Relaxed point defects in SrTiO3 (Pm-3m)

Each is one defect in a periodic cell, named by the atoms that it adds and removes. Nearby atoms may have rearranged, and its site needn't be the most stable one. Unless it was free, the lattice is the bulk crystal's, which may come from another functional.

Te in place of one Ti atom (O36Sr12TeTi11, charge +2), loosely relaxed in r2SCAN:
60
Lattice="3.907 7.8141 3.907 3.907 3.907 -7.8141 -3.907 7.8141 -3.907" pbc="T T T"
O 1.951 7.827 -9.766
O 0.006 9.782 -9.767
O 1.951 15.575 -9.762
Ti 1.972 9.714 -9.748
O 1.947 13.673 -7.869
Sr -0.007 7.808 -7.803
O 1.955 9.776 -7.821
Sr -0.026 11.696 -7.779
O 1.959 3.906 -5.864
O 0.005 5.867 -5.86
Ti 1.879 5.855 -5.867
O 3.961 5.858 -5.869
O 1.967 7.807 -5.865
Ti -1.961 9.762 -5.934
O -0.008 9.763 -5.859
Ti 1.944 9.767 -5.853
O 3.913 9.761 -5.856
Ti 5.839 9.819 -5.881
O 1.956 11.728 -5.87
O 0.007 13.678 -5.864
O 3.909 13.672 -5.873
Ti 5.859 13.674 -5.861
O 1.963 15.629 -5.871
Ti 1.957 13.679 -5.787
O 1.946 1.954 -3.902
O -1.959 5.871 -3.9
O 1.964 5.86 -3.915
Sr 0.03 7.793 -3.934
Sr 3.872 7.838 -3.876
O -1.949 9.771 -3.854
O 1.942 9.768 -3.9
O 5.866 9.757 -3.914
Sr 0.025 11.741 -3.943
Sr 3.895 11.725 -3.9
O 1.959 13.673 -3.912
O 5.864 13.671 -3.911
O -0.007 5.865 -1.96
Ti 1.96 5.86 -1.961
O -1.953 7.864 -1.958
Te -1.951 9.765 -1.956
O 3.902 9.762 -1.954
Ti 5.903 9.767 -1.998
O 1.947 11.722 -1.95
O -0.008 13.66 -1.955
O -0.004 1.953 -1.942
O 1.95 3.901 -1.947
O 1.939 7.82 -1.949
O -0.052 9.772 -1.944
Ti 2.027 9.771 -1.948
Ti 1.909 13.673 -1.909
O 1.943 15.627 -1.945
Sr -0.027 3.928 -0.028
O 1.952 5.85 0.007
Sr 0.024 7.791 0.025
Sr 3.911 7.819 -0.015
O 1.949 9.769 0.003
Sr 0.031 11.731 0.031
Sr 3.915 11.714 -0.007
O 1.955 7.8 1.952
Sr 3.878 7.803 3.878

Te in place of one Ti atom (O36Sr12TeTi11), loosely relaxed in r2SCAN:
60
Lattice="3.907 7.8141 3.907 3.907 3.907 -7.8141 -3.907 7.8141 -3.907" pbc="T T T"
Ti 1.958 9.734 -9.75
O -0.015 9.767 -9.658
Te 1.954 13.657 -9.746
O 1.92 7.814 -9.63
Sr 3.838 7.839 -7.837
O 2.093 9.906 -7.833
Sr -0.086 11.667 -7.809
Sr 3.933 11.678 -7.774
O 1.728 13.398 -7.76
Sr 3.941 15.657 -7.765
O 3.8 5.825 -6.083
O 0.022 9.754 -6.084
O 1.941 7.821 -5.99
O 3.893 13.66 -6.031
O 1.95 15.616 -6.035
Ti 1.893 5.859 -5.898
Ti -1.986 9.786 -5.888
Ti 1.906 9.781 -5.864
Ti 5.829 9.782 -5.871
Ti 1.948 13.689 -5.846
O 1.897 3.913 -5.691
O -0.033 5.878 -5.742
O -1.977 7.806 -5.749
O 3.894 9.801 -5.741
O 1.936 11.703 -5.68
O -0.019 13.684 -5.707
O 5.859 7.939 -5.5
Sr -0.001 7.775 -3.954
O -1.626 9.909 -4.032
Sr 0.004 3.928 -3.918
O 2.054 6.008 -3.903
Sr 3.843 7.851 -3.888
O 1.784 9.614 -3.89
O 5.944 10.011 -3.871
Sr 3.877 11.718 -3.91
Sr 0.035 11.793 -3.945
O 5.653 13.551 -3.917
O 2.059 13.789 -3.922
Sr 3.876 15.628 -3.91
O -1.963 7.748 -2.192
O 1.949 3.909 -2.125
O -0.008 5.831 -2.063
O 3.894 9.727 -2.079
O 1.952 11.707 -2.106
O -0.004 13.687 -2.067
Ti 1.954 5.877 -1.978
Ti 1.969 9.784 -1.958
Ti 5.853 9.786 -1.984
Ti 1.918 13.688 -1.936
O 0.003 1.979 -1.753
O 1.95 7.792 -1.796
O 0.082 9.73 -1.628
O 1.812 5.687 0.027
Sr 3.897 7.825 -0.013
O 5.725 9.631 -0.016
O 2.153 9.914 0.032
O 1.843 13.512 -0.018
O 1.97 7.841 1.814
Ti 1.943 9.757 1.929
Sr 3.87 7.799 3.86

Te in place of one Ti atom (O36Sr12TeTi11, charge +1, atomic moments summing to 0.9 μB), loosely relaxed in r2SCAN:
60
Lattice="3.907 7.8141 3.907 3.907 3.907 -7.8141 -3.907 7.8141 -3.907" pbc="T T T"
Te 1.941 13.668 -9.769
O 1.926 7.814 -9.653
Ti 1.961 9.725 -9.743
O -0.011 9.776 -9.668
O 1.958 15.637 -9.538
Sr 3.856 7.84 -7.849
O 2.051 9.899 -7.826
Sr -0.072 11.676 -7.788
Sr 3.932 11.687 -7.777
O 1.768 13.473 -7.816
Sr 3.937 15.655 -7.768
O 3.891 5.857 -6.035
O 1.952 7.815 -5.979
O -0.002 9.757 -5.982
O 3.894 13.661 -5.999
O 1.952 15.617 -5.996
Ti 1.88 5.866 -5.886
Ti -1.993 9.776 -5.912
Ti 1.913 9.78 -5.853
Ti 5.817 9.794 -5.897
Ti 5.84 13.668 -5.876
O -0.013 5.872 -5.76
O 3.902 9.771 -5.757
Ti 1.948 13.691 -5.812
O 1.932 3.909 -5.739
O -1.971 7.816 -5.731
O 1.947 11.711 -5.732
O -0.013 13.68 -5.746
Sr 7.765 11.701 -3.95
O 2.053 5.973 -3.911
Sr 0.013 7.786 -3.946
Sr 3.855 7.849 -3.885
O 1.823 9.646 -3.892
O -1.763 9.933 -3.905
O 5.938 9.904 -3.895
Sr 3.879 11.722 -3.909
Sr 0.032 11.776 -3.948
O 5.717 13.565 -3.912
O 2.047 13.779 -3.909
Sr 3.883 15.632 -3.902
O -1.969 7.808 -2.163
O 1.939 3.906 -2.077
O -0.014 5.854 -2.05
O 3.897 9.741 -2.051
O 1.946 11.711 -2.071
Ti 1.954 5.876 -1.979
Ti 1.995 9.785 -1.956
Ti 5.878 9.782 -1.999
O -0.009 13.668 -2.05
Ti 1.901 13.686 -1.915
O -0.006 1.964 -1.806
O 1.936 7.803 -1.827
O -0.003 9.745 -1.751
O 1.84 5.72 0.016
Sr 3.893 7.819 -0.016
O 5.746 9.65 0.004
O 2.08 9.881 0.016
Sr 3.904 11.729 -0.01
O 1.857 13.543 -0.007
O 1.964 7.817 1.847
